Relaxed crystal structures

TlLa15BiIn15O48 (P1), relaxed in HSE06:
{"group": "P1", "cell": {"a": 11.886, "b": 11.667, "c": 11.466, "alpha": 60.76, "beta": 90.41, "gamma": 59.72}, "sites": [["Bi", "1a", -0.0024, 0.0014, -0.0011], ["Tl", "1a", 0.3879, 0.249, 0.6307], ["In", "1a", 0.2502, 0.0035, 0.2502], ["In", "1a", 0.0002, 0.0004, 0.5017], ["In", "1a", 0.0003, 0.4998, 0.0011], ["In", "1a", 0.5007, -0.0032, 0.0012], ["In", "1a", 0.4992, 0.5003, -0.0012], ["In", "1a", 0.5016, 0.0031, 0.5001], ["In", "1a", 0.0022, 0.4992, 0.503], ["In", "1a", 0.4923, 0.5023, 0.4959], ["In", "1a", 0.7422, -0.0024, 0.7473], ["In", "1a", 0.2534, 0.0003, 0.7509], ["In", "1a", 0.7478, 0.0001, 0.2509], ["In", "1a", 0.2568, 0.4948, 0.2556], ["In", "1a", 0.7459, 0.5015, 0.747], ["In", "1a", 0.2495, 0.5026, 0.7481], ["In", "1a", 0.7495, 0.5004, 0.2521], ["La", "1a", 0.4023, 0.2503, 0.1185], ["La", "1a", 0.8984, 0.2566, 0.1183], ["La", "1a", 0.9039, 0.2518, 0.6105], ["La", "1a", 0.1539, 0.2512, 0.3812], ["La", "1a", 0.6537, 0.2477, 0.3848], ["La", "1a", 0.1503, 0.2558, 0.884], ["La", "1a", 0.6424, 0.2535, 0.8788], ["La", "1a", 0.6004, 0.7459, 0.8838], ["La", "1a", 0.0977, 0.7473, 0.8813], ["La", "1a", 0.5974, 0.7478, 0.3855], ["La", "1a", 0.097, 0.7514, 0.3881], ["La", "1a", 0.8443, 0.7527, 0.6155], ["La", "1a", 0.3466, 0.7546, 0.6135], ["La", "1a", 0.8474, 0.7461, 0.1182], ["La", "1a", 0.3558, 0.7396, 0.1214], ["O", "1a", 0.1022, 0.2536, 0.1833], ["O", "1a", 0.599, 0.2515, 0.1836], ["O", "1a", 0.1016, 0.2494, 0.6858], ["O", "1a", 0.5716, 0.2502, 0.6689], ["O", "1a", 0.354, 0.2499, 0.3194], ["O", "1a", 0.8521, 0.2506, 0.3229], ["O", "1a", 0.353, 0.2506, 0.8161], ["O", "1a", 0.8325, 0.2629, 0.799], ["O", "1a", 0.8992, 0.745, 0.8203], ["O", "1a", 0.4016, 0.7509, 0.815], ["O", "1a", 0.9014, 0.748, 0.3178], ["O", "1a", 0.3956, 0.7556, 0.3155], ["O", "1a", 0.644, 0.7503, 0.6792], ["O", "1a", 0.148, 0.7515, 0.6822], ["O", "1a", 0.6488, 0.7474, 0.1865], ["O", "1a", 0.155, 0.7389, 0.1946], ["O", "1a", 0.3684, 0.0658, 0.1171], ["O", "1a", 0.8563, 0.0742, 0.1201], ["O", "1a", 0.3803, 0.0648, 0.6289], ["O", "1a", 0.871, 0.06, 0.6247], ["O", "1a", 0.1149, 0.0771, 0.0683], ["O", "1a", 0.6178, 0.0632, 0.0656], ["O", "1a", 0.1254, 0.0619, 0.5659], ["O", "1a", 0.6459, 0.0355, 0.5642], ["O", "1a", 0.6367, 0.9247, 0.8899], ["O", "1a", 0.1389, 0.93, 0.8748], ["O", "1a", 0.6259, 0.9407, 0.3738], ["O", "1a", 0.1268, 0.945, 0.377], ["O", "1a", 0.8671, 0.9407, 0.9266], ["O", "1a", 0.3817, 0.9357, 0.9354], ["O", "1a", 0.8831, 0.9362, 0.4325], ["O", "1a", 0.3751, 0.9481, 0.4323], ["O", "1a", 0.1957, 0.43, 0.4465], ["O", "1a", 0.6805, 0.4409, 0.4342], ["O", "1a", 0.1809, 0.4393, 0.9305], ["O", "1a", 0.6791, 0.438, 0.9299], ["O", "1a", 0.4367, 0.4593, 0.3523], ["O", "1a", 0.9349, 0.4393, 0.3796], ["O", "1a", 0.4305, 0.4372, 0.8797], ["O", "1a", 0.9274, 0.44, 0.8794], ["O", "1a", 0.8192, 0.5629, 0.5674], ["O", "1a", 0.3159, 0.574, 0.5668], ["O", "1a", 0.8213, 0.5541, 0.0724], ["O", "1a", 0.3175, 0.5597, 0.0648], ["O", "1a", 0.5631, 0.5635, 0.6165], ["O", "1a", 0.0694, 0.5616, 0.6223], ["O", "1a", 0.5724, 0.561, 0.1171], ["O", "1a", 0.0716, 0.556, 0.1286]]}

TlLa15In15RhO48 (P1), relaxed in HSE06:
{"group": "P1", "cell": {"a": 11.808, "b": 11.606, "c": 11.412, "alpha": 60.8, "beta": 90.34, "gamma": 59.48}, "sites": [["Rh", "1a", -0.0035, 0.0021, -0.0022], ["Tl", "1a", 0.3846, 0.2536, 0.6284], ["In", "1a", 0.251, -0.0016, 0.2515], ["In", "1a", -0.0001, 0.0002, 0.5021], ["In", "1a", 0.0006, 0.4993, 0.0005], ["In", "1a", 0.5014, -0.0028, 0.0006], ["In", "1a", 0.4984, 0.5009, -0.001], ["In", "1a", 0.5018, 0.0026, 0.4999], ["In", "1a", 0.0028, 0.4992, 0.5025], ["In", "1a", 0.4927, 0.5002, 0.4975], ["In", "1a", 0.7421, 0.002, 0.7458], ["In", "1a", 0.2525, 0.0023, 0.7503], ["In", "1a", 0.749, -0.002, 0.2505], ["In", "1a", 0.2539, 0.4972, 0.2506], ["In", "1a", 0.7494, 0.4987, 0.7522], ["In", "1a", 0.2469, 0.5045, 0.7476], ["In", "1a", 0.7512, 0.4986, 0.2526], ["La", "1a", 0.4014, 0.2508, 0.1141], ["La", "1a", 0.904, 0.2427, 0.1175], ["La", "1a", 0.9062, 0.2468, 0.6233], ["La", "1a", 0.1517, 0.2496, 0.3792], ["La", "1a", 0.6513, 0.2535, 0.3809], ["La", "1a", 0.1494, 0.2468, 0.8871], ["La", "1a", 0.6564, 0.244, 0.884], ["La", "1a", 0.6015, 0.7451, 0.8879], ["La", "1a", 0.0906, 0.7622, 0.8833], ["La", "1a", 0.6011, 0.7427, 0.3869], ["La", "1a", 0.0952, 0.758, 0.3738], ["La", "1a", 0.8461, 0.7548, 0.6157], ["La", "1a", 0.3484, 0.7481, 0.6176], ["La", "1a", 0.8498, 0.7513, 0.1159], ["La", "1a", 0.3407, 0.7536, 0.1156], ["O", "1a", 0.1036, 0.2476, 0.1806], ["O", "1a", 0.6037, 0.2487, 0.182], ["O", "1a", 0.1051, 0.2503, 0.6828], ["O", "1a", 0.5719, 0.2507, 0.669], ["O", "1a", 0.3528, 0.2498, 0.3162], ["O", "1a", 0.8526, 0.2494, 0.3193], ["O", "1a", 0.3508, 0.2501, 0.8158], ["O", "1a", 0.8568, 0.2417, 0.8257], ["O", "1a", 0.8983, 0.7493, 0.8221], ["O", "1a", 0.3969, 0.7536, 0.8164], ["O", "1a", 0.8994, 0.7473, 0.3193], ["O", "1a", 0.3965, 0.7519, 0.3194], ["O", "1a", 0.6459, 0.7488, 0.6828], ["O", "1a", 0.1468, 0.7531, 0.6862], ["O", "1a", 0.6506, 0.7479, 0.1859], ["O", "1a", 0.1355, 0.7599, 0.1689], ["O", "1a", 0.3657, 0.0629, 0.1167], ["O", "1a", 0.8726, 0.0552, 0.1172], ["O", "1a", 0.3784, 0.0683, 0.6262], ["O", "1a", 0.8705, 0.0608, 0.6255], ["O", "1a", 0.1164, 0.0538, 0.0689], ["O", "1a", 0.6183, 0.0622, 0.0668], ["O", "1a", 0.1239, 0.0611, 0.5694], ["O", "1a", 0.6451, 0.0389, 0.5614], ["O", "1a", 0.6417, 0.9257, 0.8911], ["O", "1a", 0.1213, 0.9512, 0.8773], ["O", "1a", 0.6288, 0.9359, 0.3765], ["O", "1a", 0.1262, 0.9454, 0.376], ["O", "1a", 0.873, 0.9538, 0.927], ["O", "1a", 0.3812, 0.9379, 0.9333], ["O", "1a", 0.8836, 0.9381, 0.4281], ["O", "1a", 0.377, 0.9427, 0.4355], ["O", "1a", 0.1937, 0.4387, 0.4405], ["O", "1a", 0.6824, 0.4374, 0.4369], ["O", "1a", 0.1807, 0.4337, 0.931], ["O", "1a", 0.6806, 0.4345, 0.9333], ["O", "1a", 0.4281, 0.4677, 0.3483], ["O", "1a", 0.9362, 0.4382, 0.3799], ["O", "1a", 0.4323, 0.4358, 0.8787], ["O", "1a", 0.9298, 0.435, 0.8836], ["O", "1a", 0.8214, 0.5534, 0.5726], ["O", "1a", 0.3124, 0.5769, 0.5639], ["O", "1a", 0.8223, 0.5568, 0.0721], ["O", "1a", 0.3153, 0.5632, 0.0621], ["O", "1a", 0.5724, 0.5468, 0.6282], ["O", "1a", 0.0671, 0.5638, 0.621], ["O", "1a", 0.5691, 0.5639, 0.1178], ["O", "1a", 0.0711, 0.555, 0.128]]}

La16In14SnRuO48 (P-1), relaxed in HSEsol:
{"group": "P-1", "cell": {"a": 11.777, "b": 11.534, "c": 11.311, "alpha": 60.71, "beta": 90.07, "gamma": 59.14}, "sites": [["Ru", "1a", 0, 0, 0], ["Sn", "1b", 0, 0, 0.5], ["In", "1c", 0, 0.5, 0], ["In", "1d", 0.5, 0, 0], ["In", "1e", 0.5, 0.5, 0], ["In", "1f", 0.5, 0, 0.5], ["In", "1g", 0, 0.5, 0.5], ["In", "1h", 0.5, 0.5, 0.5], ["In", "2i", 0.2524, -0.0012, 0.2521], ["In", "2i", 0.2504, 0.0003, 0.747], ["In", "2i", 0.252, 0.4966, 0.2488], ["In", "2i", 0.2474, 0.504, 0.7474], ["La", "2i", 0.401, 0.2533, 0.1106], ["La", "2i", 0.9102, 0.2392, 0.1114], ["La", "2i", 0.4005, 0.2526, 0.617], ["La", "2i", 0.9038, 0.2452, 0.6314], ["La", "2i", 0.1505, 0.2529, 0.3808], ["La", "2i", 0.6488, 0.2559, 0.3801], ["La", "2i", 0.1527, 0.2461, 0.8835], ["La", "2i", 0.6664, 0.2376, 0.8898], ["O", "2i", 0.1046, 0.248, 0.1816], ["O", "2i", 0.6019, 0.2492, 0.1825], ["O", "2i", 0.1033, 0.2496, 0.6789], ["O", "2i", 0.6044, 0.2504, 0.6806], ["O", "2i", 0.3523, 0.2487, 0.3147], ["O", "2i", 0.8605, 0.2391, 0.3229], ["O", "2i", 0.3509, 0.2511, 0.8188], ["O", "2i", 0.856, 0.2511, 0.8259], ["O", "2i", 0.3719, 0.0584, 0.1232], ["O", "2i", 0.8754, 0.05, 0.1293], ["O", "2i", 0.3645, 0.0668, 0.6152], ["O", "2i", 0.8765, 0.0561, 0.6192], ["O", "2i", 0.1251, 0.0527, 0.0718], ["O", "2i", 0.622, 0.0571, 0.0706], ["O", "2i", 0.1181, 0.0562, 0.5641], ["O", "2i", 0.6176, 0.0653, 0.5651], ["O", "2i", 0.1798, 0.4429, 0.4294], ["O", "2i", 0.6839, 0.4354, 0.4347], ["O", "2i", 0.1792, 0.4412, 0.9294], ["O", "2i", 0.6817, 0.4384, 0.9347], ["O", "2i", 0.428, 0.441, 0.3789], ["O", "2i", 0.9312, 0.44, 0.3783], ["O", "2i", 0.4312, 0.4424, 0.8738], ["O", "2i", 0.9319, 0.4398, 0.8781]]}

LaInO3 (Pnma), relaxed in HSEsol:
{"group": "Pnma", "cell": {"a": 5.899, "b": 8.158, "c": 5.672}, "sites": [["La", "4c", 0.0553, 0.25, 0.4837], ["In", "4a", 0, 0, 0], ["O", "4c", 0.4547, 0.25, 0.6136], ["O", "8d", 0.1986, 0.5602, 0.6963]]}

La16In14SnRuO48 (P1), relaxed in r2SCANh:
{"group": "P1", "cell": {"a": 11.846, "b": 11.624, "c": 11.416, "alpha": 60.67, "beta": 90, "gamma": 59.19}, "sites": [["Ru", "1a", 0.001, 0, 0.0018], ["Sn", "1a", 0.2524, -0.0017, 0.2512], ["In", "1a", 0.0008, 0.0007, 0.4994], ["In", "1a", 0.0013, 0.499, 0], ["In", "1a", 0.4994, -0.0004, 0.0008], ["In", "1a", 0.5003, 0.4997, 0.0005], ["In", "1a", 0.5, 0.0013, 0.4987], ["In", "1a", 0.0001, 0.5007, 0.4996], ["In", "1a", 0.4986, 0.502, 0.4999], ["In", "1a", 0.7478, 0.0027, 0.7485], ["In", "1a", 0.2515, 0.0007, 0.7474], ["In", "1a", 0.7487, -0.0003, 0.2528], ["In", "1a", 0.2518, 0.4975, 0.2492], ["In", "1a", 0.7482, 0.503, 0.7507], ["In", "1a", 0.249, 0.5026, 0.749], ["In", "1a", 0.7513, 0.4978, 0.251], ["La", "1a", 0.4004, 0.254, 0.1123], ["La", "1a", 0.9046, 0.2425, 0.1138], ["La", "1a", 0.4001, 0.2527, 0.6181], ["La", "1a", 0.9035, 0.2446, 0.629], ["La", "1a", 0.1499, 0.2525, 0.3827], ["La", "1a", 0.6514, 0.2537, 0.3818], ["La", "1a", 0.1489, 0.2499, 0.8794], ["La", "1a", 0.6659, 0.2372, 0.8901], ["La", "1a", 0.6008, 0.7474, 0.8872], ["La", "1a", 0.091, 0.7621, 0.8842], ["La", "1a", 0.6048, 0.7441, 0.3839], ["La", "1a", 0.0955, 0.7557, 0.3709], ["La", "1a", 0.8504, 0.7499, 0.6186], ["La", "1a", 0.3496, 0.7462, 0.622], ["La", "1a", 0.8498, 0.7526, 0.1165], ["La", "1a", 0.3349, 0.7603, 0.1091], ["O", "1a", 0.1126, 0.2389, 0.1827], ["O", "1a", 0.6019, 0.2499, 0.1828], ["O", "1a", 0.1045, 0.2505, 0.6778], ["O", "1a", 0.602, 0.2524, 0.6805], ["O", "1a", 0.353, 0.2492, 0.3163], ["O", "1a", 0.8543, 0.2485, 0.3166], ["O", "1a", 0.351, 0.2496, 0.8218], ["O", "1a", 0.8566, 0.2518, 0.824], ["O", "1a", 0.8951, 0.7517, 0.8201], ["O", "1a", 0.399, 0.7502, 0.8196], ["O", "1a", 0.8951, 0.75, 0.3201], ["O", "1a", 0.3903, 0.7586, 0.317], ["O", "1a", 0.645, 0.7523, 0.6817], ["O", "1a", 0.1472, 0.7522, 0.6823], ["O", "1a", 0.6483, 0.75, 0.1796], ["O", "1a", 0.1438, 0.7485, 0.1767], ["O", "1a", 0.3682, 0.0547, 0.1285], ["O", "1a", 0.8729, 0.053, 0.1277], ["O", "1a", 0.3683, 0.0641, 0.6165], ["O", "1a", 0.8724, 0.059, 0.6238], ["O", "1a", 0.131, 0.0506, 0.0776], ["O", "1a", 0.6178, 0.0589, 0.0719], ["O", "1a", 0.1253, 0.0558, 0.5667], ["O", "1a", 0.6192, 0.0633, 0.5662], ["O", "1a", 0.6283, 0.9425, 0.8773], ["O", "1a", 0.1276, 0.9476, 0.8737], ["O", "1a", 0.6316, 0.9356, 0.3822], ["O", "1a", 0.1329, 0.9444, 0.3711], ["O", "1a", 0.8749, 0.9484, 0.9303], ["O", "1a", 0.3777, 0.9441, 0.9294], ["O", "1a", 0.8809, 0.9403, 0.4325], ["O", "1a", 0.3753, 0.9425, 0.4249], ["O", "1a", 0.1803, 0.4425, 0.4298], ["O", "1a", 0.6804, 0.4431, 0.4328], ["O", "1a", 0.1797, 0.4387, 0.9306], ["O", "1a", 0.6807, 0.4397, 0.933], ["O", "1a", 0.4285, 0.4446, 0.3763], ["O", "1a", 0.9299, 0.4414, 0.3782], ["O", "1a", 0.433, 0.4397, 0.8763], ["O", "1a", 0.9308, 0.4395, 0.88], ["O", "1a", 0.8218, 0.5573, 0.5719], ["O", "1a", 0.3165, 0.5633, 0.5654], ["O", "1a", 0.8232, 0.5558, 0.0708], ["O", "1a", 0.3178, 0.5611, 0.0654], ["O", "1a", 0.5701, 0.5626, 0.6189], ["O", "1a", 0.0698, 0.5578, 0.6236], ["O", "1a", 0.5675, 0.5613, 0.1229], ["O", "1a", 0.0698, 0.5565, 0.1235]]}
